Relaxed structures: Pm-3m TlCl(110) on P3221 SiO2(10-10)

5 cells of TlCl(110) on 4 of SiO2(10-10), with [1-10] along [0001]; the film is strained by +2.7% and +0.3% in the plane and −1.1% along its normal. The learned potential PET-MAD placed the film on the substrate, for up to three pairs of terminations. DFT then relaxed up to 6 Å on each side of the interface, with the rest of the substrate held and the rest of the film rigid, and the same atoms of each slab alone.

The interface (35 Cl, 120 O, 60 Si and 35 Tl atoms), relaxed in r2SCAN+rVV10:
250
Lattice="0 5.3827 0 -19.496 0 0 0 0 53.76" pbc="T T F"
O -15.023 4.505 7.046
O -10.149 4.505 7.046
O -5.275 4.505 7.046
O -0.401 4.505 7.046
Si -14.653 3.753 8.297
Si -9.779 3.753 8.297
Si -4.905 3.753 8.297
Si -0.031 3.753 8.297
O -15.361 2.419 8.839
O -10.487 2.419 8.839
O -5.613 2.419 8.839
O -0.739 2.419 8.839
O -18.421 4.196 9.393
O -13.547 4.196 9.393
O -8.673 4.196 9.393
O -3.799 4.196 9.393
O -17.368 1.178 9.983
O -12.494 1.178 9.983
O -7.62 1.178 9.983
O -2.746 1.178 9.983
Si -15.901 1.794 10.229
Si -11.027 1.794 10.229
Si -6.153 1.794 10.229
Si -1.279 1.794 10.229
Si -18.336 5.38 10.505
Si -13.462 5.38 10.505
Si -8.588 5.38 10.505
Si -3.714 5.38 10.505
O -14.941 0.599 10.735
O -10.067 0.599 10.735
O -5.193 0.599 10.735
O -0.319 0.599 10.735
O -15.934 2.972 11.331
O -11.06 2.972 11.331
O -6.186 2.972 11.331
O -1.312 2.972 11.331
O -17.8 4.76 11.888
O -12.926 4.76 11.888
O -8.052 4.76 11.888
O -3.178 4.76 11.888
Si -16.877 3.579 12.492
Si -12.003 3.579 12.492
Si -7.129 3.579 12.492
Si -2.255 3.579 12.492
O -17.82 2.396 13.056
O -12.946 2.396 13.056
O -8.072 2.396 13.056
O -3.198 2.396 13.056
O -15.952 4.193 13.656
O -11.078 4.193 13.656
O -6.204 4.193 13.656
O -1.33 4.193 13.656
O -14.967 1.19 14.225
O -10.093 1.19 14.225
O -5.219 1.19 14.225
O -0.345 1.19 14.225
Si -18.364 1.794 14.45
Si -13.49 1.794 14.45
Si -8.616 1.794 14.45
Si -3.742 1.794 14.45
Si -15.927 0 14.751
Si -11.053 0 14.751
Si -6.179 0 14.751
Si -1.305 0 14.751
O -17.404 0.604 14.976
O -12.53 0.604 14.976
O -7.656 0.604 14.976
O -2.782 0.604 14.976
O -18.389 2.984 15.545
O -13.515 2.984 15.545
O -8.641 2.984 15.545
O -3.767 2.984 15.545
O -15.384 4.779 16.143
O -10.51 4.779 16.143
O -5.636 4.779 16.143
O -0.762 4.779 16.143
Si -19.323 3.588 16.711
Si -14.449 3.588 16.711
Si -9.575 3.588 16.711
Si -4.701 3.588 16.711
O -15.384 2.398 17.279
O -10.51 2.398 17.279
O -5.636 2.398 17.279
O -0.762 2.398 17.279
O -18.389 4.193 17.877
O -13.515 4.193 17.877
O -8.641 4.193 17.877
O -3.767 4.193 17.877
O -17.404 1.19 18.446
O -12.53 1.19 18.446
O -7.656 1.19 18.446
O -2.782 1.19 18.446
Si -15.927 1.794 18.672
Si -11.053 1.794 18.672
Si -6.179 1.794 18.672
Si -1.305 1.794 18.672
Si -18.364 0 18.972
Si -13.49 0 18.972
Si -8.616 0 18.972
Si -3.742 0 18.972
O -14.967 0.604 19.198
O -10.093 0.604 19.198
O -5.219 0.604 19.198
O -0.345 0.604 19.198
O -15.952 2.984 19.766
O -11.078 2.984 19.766
O -6.204 2.984 19.766
O -1.33 2.984 19.766
O -17.821 4.779 20.364
O -12.947 4.779 20.364
O -8.073 4.779 20.364
O -3.199 4.779 20.364
Si -16.886 3.588 20.932
Si -12.012 3.588 20.932
Si -7.138 3.588 20.932
Si -2.264 3.588 20.932
O -17.821 2.398 21.5
O -12.947 2.398 21.5
O -8.073 2.398 21.5
O -3.199 2.398 21.5
O -15.952 4.193 22.098
O -11.078 4.193 22.098
O -6.204 4.193 22.098
O -1.33 4.193 22.098
O -14.967 1.19 22.667
O -10.093 1.19 22.667
O -5.219 1.19 22.667
O -0.345 1.19 22.667
Si -18.364 1.794 22.893
Si -13.49 1.794 22.893
Si -8.616 1.794 22.893
Si -3.742 1.794 22.893
Si -15.924 0.007 23.185
Si -6.174 0.004 23.188
Si -1.303 0.004 23.188
Si -11.044 5.379 23.199
O -17.405 0.6 23.415
O -12.523 0.604 23.418
O -7.653 0.599 23.406
O -2.784 0.599 23.414
O -8.713 2.925 24.038
O -18.407 2.966 24.008
O -13.532 2.953 24.02
O -3.771 2.971 24
O -15.324 4.83 24.565
O -10.491 4.773 24.592
O -5.581 4.821 24.574
O -0.732 4.81 24.579
Si -4.726 3.575 25.146
Si -9.657 3.523 25.202
Si -19.364 3.573 25.155
Si -14.499 3.576 25.151
O -15.579 2.486 25.636
O -0.884 2.444 25.682
O -5.758 2.464 25.665
O -10.685 2.451 25.834
O -18.427 4.138 26.365
O -13.545 4.1 26.372
O -8.642 4.05 26.368
O -3.774 4.099 26.365
O -7.811 1.197 26.581
O -2.948 1.23 26.719
O -17.631 1.267 26.809
O -12.663 1.167 27.028
Si -6.356 1.813 27.022
Si -16.111 1.851 27.032
Si -1.473 1.851 27.071
Si -8.688 0.022 27.221
Si -3.891 0.055 27.241
O -15.243 0.484 27.244
Si -11.146 1.761 27.242
Si -13.731 0.007 27.316
Si -18.555 0.056 27.297
O -5.411 0.506 27.348
O -10.211 0.431 27.444
O -0.579 0.52 27.449
O -6.426 2.733 28.302
O -15.977 2.813 28.274
O -1.483 2.846 28.297
O -11.006 2.686 28.527
Cl -7.847 5.146 29.11
Cl -3.352 5.063 29.245
Cl -18.033 4.944 29.276
Cl -13.578 4.912 29.342
Tl -5.062 2.44 30.113
Tl -8.998 2.542 30.06
Tl -0.848 2.029 30.291
Tl -16.088 2.038 30.368
Tl -12.348 2.369 30.499
Cl -10.646 5.161 30.976
Cl -6.607 2.721 33.179
Cl -2.716 2.761 33.234
Tl -8.686 5.367 33.186
Cl -18.323 2.782 33.256
Tl -0.759 5.35 33.329
Tl -12.444 5.357 33.309
Tl -4.782 5.375 33.321
Cl -10.536 2.63 33.411
Cl -14.492 2.765 33.366
Tl -16.299 5.367 33.377
Cl -18.346 0.001 35.883
Cl -14.447 0.001 35.883
Cl -10.548 0.001 35.883
Cl -6.649 0.001 35.883
Cl -2.75 0.001 35.883
Tl -16.397 2.693 35.883
Tl -12.498 2.693 35.883
Tl -8.598 2.693 35.883
Tl -4.699 2.693 35.883
Tl -0.8 2.693 35.883
Tl -16.397 0.001 38.537
Tl -12.498 0.001 38.537
Tl -8.598 0.001 38.537
Tl -4.699 0.001 38.537
Tl -0.8 0.001 38.537
Cl -18.346 2.693 38.537
Cl -14.447 2.693 38.537
Cl -10.548 2.693 38.537
Cl -6.649 2.693 38.537
Cl -2.75 2.693 38.537
Cl -18.346 0.001 41.192
Cl -14.447 0.001 41.192
Cl -10.548 0.001 41.192
Cl -6.649 0.001 41.192
Cl -2.75 0.001 41.192
Tl -16.397 2.693 41.192
Tl -12.498 2.693 41.192
Tl -8.598 2.693 41.192
Tl -4.699 2.693 41.192
Tl -0.8 2.693 41.192
Tl -16.392 0.002 43.908
Tl -12.493 0.002 43.908
Tl -8.594 0.002 43.908
Tl -4.694 0.002 43.908
Tl -0.795 0.002 43.908
Cl -18.351 2.695 43.97
Cl -14.452 2.695 43.97
Cl -10.553 2.695 43.97
Cl -6.653 2.695 43.97
Cl -2.754 2.695 43.97
Cl -18.356 0.005 46.492
Cl -14.457 0.005 46.492
Cl -10.558 0.005 46.492
Cl -6.659 0.005 46.492
Cl -2.759 0.005 46.492
Tl -16.409 2.686 46.547
Tl -12.51 2.686 46.547
Tl -8.611 2.686 46.547
Tl -4.711 2.686 46.547
Tl -0.812 2.686 46.547

The strained slab of Pm-3m TlCl(110) alone (35 Cl and 35 Tl atoms), relaxed in r2SCAN+rVV10:
70
Lattice="0 5.3827 0 -19.496 0 0 0 0 30.24" pbc="T T F"
Cl -18.351 0.035 7.204
Cl -14.452 0.036 7.203
Cl -10.552 0.03 7.203
Cl -6.654 0.025 7.206
Cl -2.756 0.03 7.204
Tl -16.391 2.616 7.177
Tl -12.491 2.577 7.175
Tl -4.695 2.645 7.18
Tl -0.794 2.595 7.177
Tl -8.593 2.66 7.179
Cl -18.35 2.683 9.73
Cl -14.451 2.682 9.73
Cl -10.551 2.683 9.729
Cl -6.652 2.687 9.73
Cl -2.755 2.684 9.729
Tl -16.417 5.346 9.765
Tl -12.517 5.329 9.763
Tl -0.819 5.338 9.763
Tl -8.618 5.365 9.764
Tl -4.719 5.359 9.764
Tl -16.393 2.668 12.463
Tl -12.494 2.668 12.463
Tl -8.594 2.668 12.463
Tl -4.695 2.668 12.463
Tl -0.796 2.668 12.463
Cl -18.343 5.36 12.463
Cl -14.443 5.36 12.463
Cl -10.544 5.36 12.463
Cl -6.645 5.36 12.463
Cl -2.746 5.36 12.463
Cl -18.343 2.668 15.118
Cl -14.443 2.668 15.118
Cl -10.544 2.668 15.118
Cl -6.645 2.668 15.118
Cl -2.746 2.668 15.118
Tl -16.393 5.36 15.118
Tl -12.494 5.36 15.118
Tl -8.594 5.36 15.118
Tl -4.695 5.36 15.118
Tl -0.796 5.36 15.118
Tl -16.393 2.668 17.772
Tl -12.494 2.668 17.772
Tl -8.594 2.668 17.772
Tl -4.695 2.668 17.772
Tl -0.796 2.668 17.772
Cl -18.343 5.36 17.772
Cl -14.443 5.36 17.772
Cl -10.544 5.36 17.772
Cl -6.645 5.36 17.772
Cl -2.746 5.36 17.772
Tl -16.388 5.361 20.488
Tl -12.489 5.361 20.488
Tl -8.59 5.361 20.488
Tl -4.69 5.361 20.488
Tl -0.791 5.361 20.488
Cl -18.347 2.671 20.55
Cl -14.448 2.671 20.55
Cl -10.549 2.671 20.55
Cl -6.649 2.671 20.55
Cl -2.75 2.671 20.55
Tl -16.405 2.662 23.127
Tl -12.506 2.662 23.127
Tl -8.607 2.662 23.127
Tl -4.707 2.662 23.127
Tl -0.808 2.662 23.127
Cl -18.352 5.363 23.072
Cl -14.453 5.363 23.072
Cl -10.554 5.363 23.072
Cl -6.655 5.363 23.072
Cl -2.755 5.363 23.072

The interface (35 Cl, 120 O, 60 Si and 35 Tl atoms), relaxed in r2SCAN+rVV10:
250
Lattice="0 5.3827 0 -19.496 0 0 0 0 51.84" pbc="T T F"
O -18.512 3.945 6.596
O -13.638 3.945 6.596
O -8.764 3.945 6.596
O -3.89 3.945 6.596
O -16.743 0.761 6.835
O -11.87 0.761 6.835
O -6.995 0.761 6.835
O -2.122 0.761 6.835
Si -18.028 5.165 7.386
Si -13.154 5.165 7.386
Si -8.28 5.165 7.386
Si -3.406 5.165 7.386
Si -15.658 1.584 7.604
Si -10.784 1.584 7.604
Si -5.91 1.584 7.604
Si -1.036 1.584 7.604
O -19.09 1.032 7.692
O -14.216 1.032 7.692
O -9.342 1.032 7.692
O -4.468 1.032 7.692
O -15.938 2.802 8.548
O -11.064 2.802 8.548
O -6.19 2.802 8.548
O -1.316 2.802 8.548
O -17.526 4.863 8.95
O -12.652 4.863 8.95
O -7.778 4.863 8.95
O -2.904 4.863 8.95
Si -16.86 3.586 9.645
Si -11.986 3.586 9.645
Si -7.112 3.586 9.645
Si -2.238 3.586 9.645
O -17.87 2.469 10.22
O -12.996 2.469 10.22
O -8.122 2.469 10.22
O -3.248 2.469 10.22
O -15.924 4.16 10.832
O -11.05 4.16 10.832
O -6.176 4.16 10.832
O -1.302 4.16 10.832
O -14.964 1.18 11.355
O -10.09 1.18 11.355
O -5.216 1.18 11.355
O -0.342 1.18 11.355
Si -18.367 1.802 11.6
Si -13.493 1.802 11.6
Si -8.619 1.802 11.6
Si -3.745 1.802 11.6
Si -15.927 0 11.901
Si -11.053 0 11.901
Si -6.179 0 11.901
Si -1.305 0 11.901
O -17.404 0.604 12.127
O -12.53 0.604 12.127
O -7.656 0.604 12.127
O -2.782 0.604 12.127
O -18.389 2.984 12.695
O -13.515 2.984 12.695
O -8.641 2.984 12.695
O -3.767 2.984 12.695
O -15.384 4.779 13.293
O -10.51 4.779 13.293
O -5.636 4.779 13.293
O -0.762 4.779 13.293
Si -19.323 3.588 13.861
Si -14.449 3.588 13.861
Si -9.575 3.588 13.861
Si -4.701 3.588 13.861
O -15.384 2.398 14.429
O -10.51 2.398 14.429
O -5.636 2.398 14.429
O -0.762 2.398 14.429
O -18.389 4.193 15.027
O -13.515 4.193 15.027
O -8.641 4.193 15.027
O -3.767 4.193 15.027
O -17.404 1.19 15.596
O -12.53 1.19 15.596
O -7.656 1.19 15.596
O -2.782 1.19 15.596
Si -15.927 1.794 15.821
Si -11.053 1.794 15.821
Si -6.179 1.794 15.821
Si -1.305 1.794 15.821
Si -18.364 0 16.122
Si -13.49 0 16.122
Si -8.616 0 16.122
Si -3.742 0 16.122
O -14.967 0.604 16.348
O -10.093 0.604 16.348
O -5.219 0.604 16.348
O -0.345 0.604 16.348
O -15.952 2.984 16.916
O -11.078 2.984 16.916
O -6.204 2.984 16.916
O -1.33 2.984 16.916
O -17.821 4.779 17.514
O -12.947 4.779 17.514
O -8.073 4.779 17.514
O -3.199 4.779 17.514
Si -16.886 3.588 18.082
Si -12.012 3.588 18.082
Si -7.138 3.588 18.082
Si -2.264 3.588 18.082
O -17.821 2.398 18.65
O -12.947 2.398 18.65
O -8.073 2.398 18.65
O -3.199 2.398 18.65
O -15.952 4.193 19.248
O -11.078 4.193 19.248
O -6.204 4.193 19.248
O -1.33 4.193 19.248
O -14.967 1.19 19.817
O -10.093 1.19 19.817
O -5.219 1.19 19.817
O -0.345 1.19 19.817
Si -18.364 1.794 20.043
Si -13.49 1.794 20.043
Si -8.616 1.794 20.043
Si -3.742 1.794 20.043
Si -15.927 0 20.343
Si -11.053 0 20.343
Si -6.179 0 20.343
Si -1.305 0 20.343
O -17.404 0.604 20.569
O -12.53 0.604 20.569
O -7.656 0.604 20.569
O -2.782 0.604 20.569
O -18.389 2.984 21.137
O -13.515 2.984 21.137
O -8.641 2.984 21.137
O -3.767 2.984 21.137
O -15.384 4.778 21.735
O -10.517 4.77 21.735
O -5.636 4.773 21.734
O -0.755 4.787 21.733
Si -19.345 3.573 22.296
Si -14.451 3.589 22.306
Si -9.59 3.57 22.3
Si -4.719 3.567 22.3
O -10.524 2.345 22.802
O -5.658 2.355 22.813
O -0.814 2.388 22.819
O -15.393 2.428 22.93
O -18.42 4.136 23.49
O -8.701 4.148 23.514
O -3.813 4.13 23.508
O -13.524 4.198 23.474
O -7.675 1.142 23.948
O -17.388 1.102 23.98
O -2.829 1.131 23.96
O -12.521 1.173 24.042
Si -11.044 1.8 24.228
Si -6.208 1.758 24.205
Si -1.37 1.77 24.202
Si -15.964 1.781 24.288
Si -18.417 5.371 24.546
Si -13.475 5.376 24.572
Si -8.627 5.38 24.569
Si -3.783 5.36 24.565
O -0.403 0.58 24.7
O -14.942 0.639 24.839
O -10.092 0.631 24.802
O -5.262 0.576 24.766
O -11.103 3.082 25.212
O -6.269 2.971 25.276
O -1.453 2.962 25.296
O -16.102 2.905 25.468
O -17.926 4.749 25.957
O -13.001 4.738 25.984
O -8.028 4.798 25.959
O -3.24 4.77 25.979
Si -17.384 3.298 26.422
Si -7.349 3.39 26.407
Si -2.559 3.357 26.413
Si -12.027 3.521 26.469
O -18.376 2.116 26.623
O -3.528 2.21 26.831
O -8.325 2.261 26.868
O -12.733 2.311 27.181
Tl -14.828 1.167 27.723
Cl -10.653 4.426 27.785
Cl -6.167 3.933 28.101
Cl -1.454 3.918 28.152
Cl -16.655 3.805 28.353
Tl -18.948 1.103 28.613
Tl -3.858 0.928 28.665
Tl -8.226 0.981 28.741
Tl -11.737 1.754 29.385
Cl -13.496 4.502 29.532
Cl -1.867 1.739 31.677
Cl -17.492 1.752 31.705
Cl -5.742 1.782 31.683
Tl -15.487 4.419 31.7
Tl -19.297 4.425 31.804
Tl -7.648 4.421 31.845
Tl -3.742 4.38 31.793
Cl -13.56 1.803 31.936
Cl -9.514 1.838 31.871
Tl -11.625 4.479 31.89
Tl -19.371 1.758 34.372
Tl -15.472 1.758 34.372
Tl -11.573 1.758 34.372
Tl -7.674 1.758 34.372
Tl -3.774 1.758 34.372
Cl -17.422 4.45 34.372
Cl -13.522 4.45 34.372
Cl -9.623 4.45 34.372
Cl -5.724 4.45 34.372
Cl -1.825 4.45 34.372
Cl -17.422 1.758 37.027
Cl -13.522 1.758 37.027
Cl -9.623 1.758 37.027
Cl -5.724 1.758 37.027
Cl -1.825 1.758 37.027
Tl -19.371 4.45 37.027
Tl -15.472 4.45 37.027
Tl -11.573 4.45 37.027
Tl -7.674 4.45 37.027
Tl -3.774 4.45 37.027
Tl -19.371 1.758 39.681
Tl -15.472 1.758 39.681
Tl -11.573 1.758 39.681
Tl -7.674 1.758 39.681
Tl -3.774 1.758 39.681
Cl -17.422 4.45 39.681
Cl -13.522 4.45 39.681
Cl -9.623 4.45 39.681
Cl -5.724 4.45 39.681
Cl -1.825 4.45 39.681
Tl -19.366 4.451 42.397
Tl -15.467 4.451 42.397
Tl -11.568 4.451 42.397
Tl -7.669 4.451 42.397
Tl -3.77 4.451 42.397
Cl -17.426 1.761 42.459
Cl -13.527 1.761 42.459
Cl -9.628 1.761 42.459
Cl -5.728 1.761 42.459
Cl -1.829 1.761 42.459
Tl -19.383 1.752 45.036
Tl -15.484 1.752 45.036
Tl -11.585 1.752 45.036
Tl -7.686 1.752 45.036
Tl -3.787 1.752 45.036
Cl -17.431 4.453 44.981
Cl -13.532 4.453 44.981
Cl -9.633 4.453 44.981
Cl -5.734 4.453 44.981
Cl -1.834 4.453 44.981
